Relaxed structures: P63/mcm Ti5Si3(10-10) on R-3m LaSb5O12(10-14)

2 cells of Ti5Si3(10-10) on 1 of LaSb5O12(10-14), with [1-210] along [1-210]; the film is strained by −1.7% and −2.1% in the plane and +1.3% along its normal. The learned potential PET-MAD placed the film on the substrate, for up to three pairs of terminations. DFT then relaxed up to 6 Å on each side of the interface, with the rest of the substrate held and the rest of the film rigid, and the same atoms of each slab alone.

The interface (6 La, 72 O, 30 Sb, 24 Si and 40 Ti atoms), relaxed in r2SCAN+rVV10:
172
Lattice="7.285 0 0 0 10.0328 0 0 0 48" pbc="T T F"
O 6.77 6.853 7.003
Sb 1.395 6.345 7.287
O 0.045 0.133 7.905
Sb 0.007 2.056 7.972
O 6.149 7.578 8.089
O 1.693 7.929 8.337
O 1.347 5.138 8.876
O 5.78 2.18 9.234
Sb 0.101 8.704 9.202
O 1.456 2.24 9.278
O 5.606 5.07 9.273
La 3.761 3.837 9.483
O 3.626 1.197 10.237
Sb 7.187 5.265 10.382
O 5.926 9.453 10.374
O 1.364 9.505 10.51
O 0.037 7.252 10.588
Sb 5.441 1.246 10.972
Sb 1.82 1.316 11.012
O 3.579 5.37 11.377
Sb 3.642 7.369 11.378
O 4.994 3.119 11.562
O 2.269 3.16 11.563
O 7.256 1.448 11.724
O 5.054 0.375 12.709
O 5.095 7.429 12.709
O 2.218 7.477 12.737
La 0.008 8.916 12.69
O 2.187 0.461 12.767
Sb 3.637 3.921 12.76
O 0 6.421 13.709
O 2.272 4.724 13.913
O 5.013 4.724 13.913
Sb 3.642 0.519 14.116
O 3.642 2.501 14.115
Sb 1.821 6.568 14.458
Sb 5.464 6.568 14.458
O 0 0.602 14.8
Sb 0 2.583 14.799
O 1.371 8.411 15.003
O 5.914 8.411 15.003
O 3.642 6.715 15.206
O 1.438 2.691 16.158
O 5.847 2.691 16.158
La 3.642 4.196 16.177
O 1.438 5.702 16.196
O 5.847 5.702 16.196
Sb 0 9.213 16.177
O 3.642 1.678 17.147
O 1.371 10.014 17.351
O 5.914 10.014 17.351
Sb 0 5.809 17.555
O 0 7.791 17.553
Sb 1.821 1.825 17.896
Sb 5.464 1.825 17.896
O 3.642 5.891 18.239
Sb 3.642 7.873 18.238
O 2.272 3.668 18.441
O 5.013 3.668 18.441
O 0 1.972 18.645
O 2.204 0.959 19.634
O 5.081 0.959 19.634
Sb 3.642 4.47 19.615
O 2.204 7.98 19.596
O 5.081 7.98 19.596
La 0 9.486 19.615
O 0 6.968 20.586
O 2.272 5.271 20.789
O 5.013 5.271 20.789
Sb 3.642 1.066 20.993
O 3.642 3.048 20.992
Sb 1.821 7.114 21.334
Sb 5.464 7.114 21.334
O 0 1.149 21.677
Sb 0 3.13 21.676
O 1.371 8.958 21.88
O 5.914 8.958 21.88
O 3.642 7.261 22.083
O 5.815 3.233 22.993
O 1.394 3.311 23.063
La 3.643 4.731 23.065
O 1.468 6.286 23.102
O 5.865 6.254 23.079
Sb 7.279 9.774 23.057
O 3.593 2.27 24.012
O 5.85 0.546 24.162
O 1.303 0.619 24.186
Sb 0.025 6.374 24.429
O 7.246 8.361 24.477
Sb 5.433 2.377 24.737
Sb 1.778 2.422 24.8
Sb 4.111 8.338 24.945
O 5.022 4.222 25.267
O 2.248 4.283 25.315
O 7.229 2.52 25.52
O 3.796 6.441 25.481
O 2.624 9.182 25.956
La 7.282 0.147 26.544
O 4.965 1.61 26.49
O 5.115 9.012 26.546
O 2.168 1.668 26.571
Sb 3.66 4.805 26.611
Sb 3.609 0.356 27.223
Sb 2.437 7.247 28.195
O 0.871 9.769 28.709
O 6.539 1.991 28.768
O 0.971 4.528 28.772
O 6.433 7.172 28.793
Ti 2.74 4.637 29.642
Ti 4.866 2.078 29.718
Ti 4.806 7.161 29.724
Ti 2.723 9.629 29.761
Ti 0.134 5.883 29.863
Ti 0.111 3.299 29.984
Ti 0.158 8.413 30.061
Ti 0.135 0.836 30.187
Si 2.343 2.144 30.599
Si 5.211 4.612 30.555
Si 5.194 9.613 30.642
Si 2.287 7.075 30.763
Si 1.53 4.642 31.941
Si 6.003 2.141 31.984
Si 6.002 7.14 31.976
Si 1.523 9.615 32.002
Ti 3.763 0.874 32.38
Ti 3.767 3.372 32.379
Ti 3.788 5.859 32.383
Ti 3.767 8.386 32.398
Ti 1.042 2.111 32.947
Ti 6.48 4.627 32.917
Ti 1.007 7.133 32.986
Ti 6.492 9.653 32.975
Si 2.994 2.123 34.536
Ti 5.645 2.124 34.52
Ti 1.88 4.62 34.503
Si 4.532 4.624 34.535
Si 2.998 7.12 34.537
Ti 5.638 7.128 34.516
Ti 1.884 9.641 34.528
Si 4.528 9.645 34.541
Ti 1.049 2.12 36.173
Ti 6.478 4.621 36.173
Ti 1.049 7.137 36.173
Ti 6.478 9.637 36.173
Ti 3.764 0.863 36.669
Ti 3.762 3.371 36.672
Ti 3.764 5.879 36.669
Ti 3.762 8.387 36.672
Si 5.982 2.115 37.088
Si 1.544 4.628 37.091
Si 5.982 7.131 37.088
Si 1.544 9.645 37.091
Si 2.354 2.113 38.462
Si 5.169 4.624 38.461
Si 2.354 7.13 38.462
Si 5.169 9.64 38.461
Ti 0.118 0.862 38.888
Ti 0.12 3.369 38.887
Ti 0.118 5.878 38.888
Ti 0.12 8.385 38.887
Ti 4.704 2.115 39.437
Ti 2.822 4.622 39.439
Ti 4.704 7.131 39.437
Ti 2.822 9.639 39.439
Ti 1.99 2.117 40.912
Ti 5.529 4.624 40.912
Ti 1.99 7.134 40.912
Ti 5.529 9.64 40.912
Si 6.654 2.117 41.061
Si 0.87 4.625 41.06
Si 6.654 7.133 41.061
Si 0.87 9.642 41.06

The strained slab of P63/mcm Ti5Si3(10-10) alone (24 Si and 40 Ti atoms), relaxed in r2SCAN+rVV10:
64
Lattice="7.285 0 0 0 10.0328 0 0 0 25.6" pbc="T T F"
Ti 4.765 2.159 7.149
Ti 4.764 7.176 7.15
Ti 2.743 4.661 7.15
Ti 2.743 9.677 7.15
Ti 0.111 0.902 7.533
Ti 0.111 3.411 7.541
Ti 0.111 5.918 7.532
Ti 0.111 8.425 7.541
Si 2.339 2.152 7.918
Si 5.169 4.668 7.92
Si 2.339 7.169 7.919
Si 5.169 9.684 7.919
Si 6 2.153 9.374
Si 1.507 4.667 9.375
Si 6 7.169 9.374
Si 1.507 9.683 9.374
Ti 3.754 0.902 9.728
Ti 3.754 3.41 9.724
Ti 3.754 5.918 9.728
Ti 3.754 8.426 9.724
Ti 1.043 2.157 10.291
Ti 6.465 4.662 10.292
Ti 1.043 7.174 10.291
Ti 6.464 9.679 10.291
Si 2.991 2.159 11.899
Ti 5.628 2.154 11.898
Ti 1.878 4.666 11.9
Si 4.516 4.661 11.899
Si 2.991 7.175 11.899
Ti 5.628 7.17 11.898
Ti 1.878 9.682 11.899
Si 4.516 9.678 11.899
Ti 1.039 2.16 13.541
Ti 6.468 4.66 13.542
Ti 1.039 7.176 13.541
Ti 6.468 9.677 13.542
Ti 3.754 0.902 14.038
Ti 3.752 3.41 14.04
Ti 3.754 5.919 14.038
Ti 3.752 8.427 14.04
Si 5.972 2.154 14.457
Si 1.533 4.668 14.459
Si 5.972 7.171 14.457
Si 1.533 9.684 14.459
Si 2.344 2.153 15.831
Si 5.159 4.663 15.83
Si 2.344 7.169 15.831
Si 5.159 9.68 15.83
Ti 0.108 0.901 16.257
Ti 0.109 3.409 16.255
Ti 0.108 5.917 16.257
Ti 0.109 8.425 16.255
Ti 4.694 2.155 16.806
Ti 2.812 4.662 16.808
Ti 4.694 7.171 16.806
Ti 2.812 9.678 16.808
Ti 1.98 2.157 18.281
Ti 5.519 4.663 18.281
Ti 1.98 7.173 18.281
Ti 5.519 9.68 18.281
Si 6.644 2.156 18.43
Si 0.86 4.665 18.428
Si 6.644 7.173 18.43
Si 0.86 9.681 18.428

The interface (6 La, 72 O, 30 Sb, 24 Si and 40 Ti atoms), relaxed in r2SCAN+rVV10:
172
Lattice="7.285 0 0 0 10.0328 0 0 0 48" pbc="T T F"
O 6.77 6.853 6.965
Sb 1.395 6.345 7.249
O 0.045 0.133 7.867
Sb 0.007 2.056 7.934
O 6.149 7.578 8.051
O 1.693 7.929 8.299
O 1.347 5.138 8.838
O 1.456 2.24 9.24
O 5.78 2.18 9.197
O 5.606 5.07 9.236
Sb 0.101 8.704 9.164
La 3.761 3.837 9.445
O 3.626 1.197 10.2
Sb 7.187 5.265 10.344
O 5.926 9.453 10.336
O 1.364 9.505 10.473
O 0.037 7.252 10.55
Sb 5.441 1.246 10.934
Sb 1.82 1.316 10.974
O 3.579 5.37 11.339
Sb 3.642 7.369 11.34
O 4.994 3.119 11.524
O 2.269 3.16 11.525
O 7.256 1.448 11.686
O 5.054 0.375 12.671
O 2.187 0.461 12.729
Sb 3.637 3.921 12.722
O 5.095 7.429 12.671
O 2.218 7.477 12.699
La 0.008 8.916 12.652
O 0 6.421 13.671
O 2.272 4.724 13.875
O 5.013 4.724 13.875
Sb 3.642 0.519 14.079
O 3.642 2.501 14.077
Sb 1.821 6.568 14.42
Sb 5.464 6.568 14.42
O 0 0.602 14.763
Sb 0 2.583 14.761
O 1.371 8.411 14.965
O 5.914 8.411 14.965
O 3.642 6.715 15.169
O 1.438 2.691 16.12
O 5.847 2.691 16.12
La 3.642 4.196 16.139
Sb 0 9.213 16.139
O 1.438 5.702 16.158
O 5.847 5.702 16.158
O 3.642 1.678 17.11
O 1.371 10.014 17.313
O 5.914 10.014 17.313
Sb 0 5.809 17.517
O 0 7.791 17.516
Sb 1.821 1.825 17.858
Sb 5.464 1.825 17.858
O 3.642 5.891 18.201
Sb 3.642 7.873 18.2
O 2.272 3.668 18.404
O 5.013 3.668 18.404
O 0 1.972 18.607
O 2.204 0.959 19.596
O 5.081 0.959 19.596
Sb 3.642 4.47 19.578
O 2.204 7.98 19.559
O 5.081 7.98 19.559
La 0 9.486 19.578
O 0 6.968 20.548
O 2.272 5.271 20.752
O 5.013 5.271 20.752
Sb 3.642 1.066 20.955
O 3.642 3.048 20.954
Sb 1.821 7.114 21.297
Sb 5.464 7.114 21.297
O 0 1.149 21.639
Sb 0 3.13 21.638
O 1.371 8.958 21.842
O 5.914 8.958 21.842
O 3.642 7.261 22.045
O 1.447 3.202 22.989
O 5.874 3.29 23.042
O 1.441 6.217 23.016
O 5.817 6.252 23.029
Sb 0.001 9.753 23.003
La 3.619 4.758 23.068
O 3.668 2.228 24.012
O 1.363 0.511 24.158
O 5.925 0.535 24.187
Sb 7.271 6.312 24.33
O 0.065 8.306 24.397
Sb 1.833 2.329 24.742
Sb 5.484 2.405 24.763
O 2.268 4.158 25.29
O 3.664 6.481 25.341
O 4.992 4.199 25.417
O 0.025 2.461 25.513
Sb 3.654 8.344 25.948
La 7.166 9.981 26.341
O 2.194 1.269 26.427
O 5.141 1.5 26.488
O 5.452 8.47 26.618
Sb 3.581 4.949 26.653
Sb 7.272 6.541 27.713
Sb 3.643 1.134 27.756
O 2.777 8.009 27.795
O 5.433 5.715 28.024
O 3.262 2.99 28.236
Si 1.004 4.982 29.643
Ti 2.511 8.174 29.609
Si 6.964 8.248 29.681
Si 1.039 0.476 29.763
Si 6.903 2.823 29.81
Ti 2.375 2.883 29.869
Ti 5.719 5.398 29.851
Ti 5.653 0.415 29.979
O 1.961 6.379 30.111
O 4.054 9.258 30.152
Ti 3.134 5.458 31.44
Ti 5.007 8.008 31.439
Ti 3.119 0.446 31.467
Ti 4.972 2.926 31.489
Ti 0.509 6.68 31.741
Ti 0.447 1.669 31.996
Ti 0.338 4.157 32.009
Ti 0.424 9.196 31.965
Si 2.622 2.971 32.428
Si 5.496 5.525 32.405
Si 5.519 0.484 32.496
Si 2.625 7.98 32.511
Si 1.842 5.452 33.738
Si 6.309 7.88 33.743
Si 1.85 0.379 33.788
Si 6.273 2.861 33.804
Ti 4.02 1.687 34.218
Ti 4.084 4.194 34.186
Ti 4.065 6.689 34.213
Ti 4.102 9.197 34.189
Ti 6.805 0.375 34.747
Ti 1.334 2.922 34.735
Ti 6.8 5.401 34.725
Ti 1.325 7.935 34.767
Ti 2.175 0.434 36.349
Si 4.833 0.424 36.347
Si 3.306 2.934 36.348
Ti 5.965 2.92 36.349
Si 4.833 5.44 36.347
Ti 2.175 5.45 36.349
Ti 5.965 7.936 36.349
Si 3.306 7.951 36.348
Ti 6.782 0.421 37.947
Ti 1.358 2.934 37.949
Ti 6.782 5.438 37.947
Ti 1.358 7.951 37.949
Ti 4.07 1.678 38.514
Ti 4.069 4.186 38.519
Ti 4.07 6.694 38.514
Ti 4.069 9.202 38.519
Si 1.828 0.429 38.866
Si 6.311 2.931 38.865
Si 1.828 5.446 38.866
Si 6.311 7.947 38.865
Si 5.49 0.426 40.35
Si 5.49 5.442 40.35
Si 2.651 2.93 40.355
Si 2.651 7.947 40.355
Ti 0.427 1.679 40.665
Ti 0.427 4.185 40.659
Ti 0.427 6.695 40.665
Ti 0.427 9.201 40.659
Ti 3.087 0.424 41.087
Ti 5.054 2.933 41.088
Ti 3.087 5.44 41.087
Ti 5.054 7.95 41.088

The strained slab of P63/mcm Ti5Si3(10-10) alone (24 Si and 40 Ti atoms), relaxed in r2SCAN+rVV10:
64
Lattice="7.285 0 0 0 10.0328 0 0 0 25.6" pbc="T T F"
Si 1.066 0.303 7.148
Si 6.856 2.939 7.147
Si 1.068 5.321 7.146
Si 6.857 7.959 7.148
Ti 5.725 0.398 7.296
Ti 2.195 2.845 7.295
Ti 5.728 5.415 7.296
Ti 2.196 7.862 7.296
Ti 3.027 0.361 8.791
Ti 4.897 2.882 8.792
Ti 3.027 5.378 8.792
Ti 4.897 7.899 8.791
Ti 0.319 1.623 9.295
Ti 0.321 4.13 9.34
Ti 0.319 6.638 9.295
Ti 0.32 9.147 9.342
Si 5.373 0.375 9.762
Si 2.552 2.867 9.761
Si 5.373 5.391 9.762
Si 2.552 7.884 9.762
Si 1.741 0.38 11.129
Si 6.183 2.866 11.128
Si 1.741 5.397 11.129
Si 6.183 7.882 11.128
Ti 3.963 1.623 11.549
Ti 3.961 4.131 11.543
Ti 3.962 6.639 11.549
Ti 3.961 9.147 11.543
Ti 6.686 0.364 12.067
Ti 1.238 2.882 12.068
Ti 6.686 5.38 12.068
Ti 1.238 7.898 12.068
Ti 2.067 0.378 13.693
Si 4.726 0.368 13.691
Si 3.198 2.879 13.692
Ti 5.858 2.864 13.692
Ti 2.067 5.394 13.693
Si 4.726 5.384 13.691
Si 3.198 7.895 13.692
Ti 5.858 7.88 13.692
Ti 6.675 0.365 15.291
Ti 1.251 2.879 15.293
Ti 6.675 5.382 15.291
Ti 1.25 7.895 15.293
Ti 3.962 1.622 15.858
Ti 3.962 4.13 15.863
Ti 3.962 6.638 15.858
Ti 3.962 9.147 15.863
Si 1.72 0.374 16.21
Si 6.204 2.875 16.209
Si 1.72 5.39 16.21
Si 6.204 7.891 16.209
Si 5.383 0.37 17.694
Si 2.544 2.874 17.699
Si 5.383 5.386 17.694
Si 2.544 7.891 17.699
Ti 0.32 1.623 18.009
Ti 0.319 4.129 18.003
Ti 0.32 6.64 18.009
Ti 0.319 9.145 18.003
Ti 2.98 0.368 18.431
Ti 4.947 2.878 18.432
Ti 2.98 5.385 18.431
Ti 4.947 7.894 18.432
